Relaxed structures: W(110) on NaF(110) (rock salt structure)

The metal film is strained to fit the substrate, and the learned potential PET-MAD placed it. DFT then relaxed the substrate's upper half and the film's two nearest planes, with the rest of the film rigid.

The substrate's slab alone (18 F and 18 Na atoms), relaxed in r2SCAN+rVV10:
36
Lattice="3.2319 4.5707 0 -6.4639 4.5707 0 0 0 28.2854" pbc="T T F"
F 0 2.282 5.5
Na -3.231 4.567 5.534
Na 0.001 4.567 5.534
F -3.232 6.853 5.5
F 0 6.853 5.5
Na -3.231 9.138 5.534
Na -1.616 2.283 7.053
F -4.847 4.569 7.065
F -1.615 4.569 7.065
F 1.616 4.569 7.065
Na -4.848 6.854 7.053
Na -1.616 6.854 7.053
Na 0 0 8.72
F -3.232 2.285 8.72
F 0 2.285 8.72
Na -3.232 4.571 8.72
Na 0 4.571 8.72
F -3.232 6.856 8.72
Na -1.616 2.285 10.336
Na 1.616 2.285 10.336
F -4.848 4.571 10.336
F -1.616 4.571 10.336
F 1.616 4.571 10.336
Na -1.616 6.856 10.336
Na -0.002 0.001 12.001
F -3.234 2.287 11.993
F -0.003 2.287 11.993
Na -3.233 4.571 12.001
Na -0.002 4.571 12.001
F -3.234 6.857 11.993
Na -1.622 2.284 13.523
Na 1.61 2.284 13.523
F -4.851 4.573 13.549
F -1.619 4.573 13.549
F 1.613 4.573 13.549
Na -1.622 6.855 13.523

The strained film alone (24 W atoms), relaxed in r2SCAN+rVV10:
24
Lattice="3.2319 4.5707 0 -6.4639 4.5707 0 0 0 28.2854" pbc="T T F"
W 0.146 0.33 15.943
W 1.762 2.615 15.943
W -0.931 3.377 15.943
W -3.625 4.139 15.943
W 0.685 5.662 15.943
W -2.009 6.424 15.943
W -0.393 1.853 18.051
W -3.087 2.614 18.051
W 1.223 4.138 18.051
W -1.471 4.9 18.051
W -4.164 5.662 18.051
W -2.548 7.947 18.051
W 0.145 0.329 20.264
W 1.761 2.614 20.264
W -0.932 3.376 20.264
W -3.625 4.138 20.264
W 0.684 5.662 20.264
W -2.009 6.423 20.264
W -0.393 1.853 22.5
W -3.086 2.614 22.5
W 1.223 4.138 22.5
W -1.471 4.9 22.5
W -4.164 5.661 22.5
W -2.548 7.947 22.5
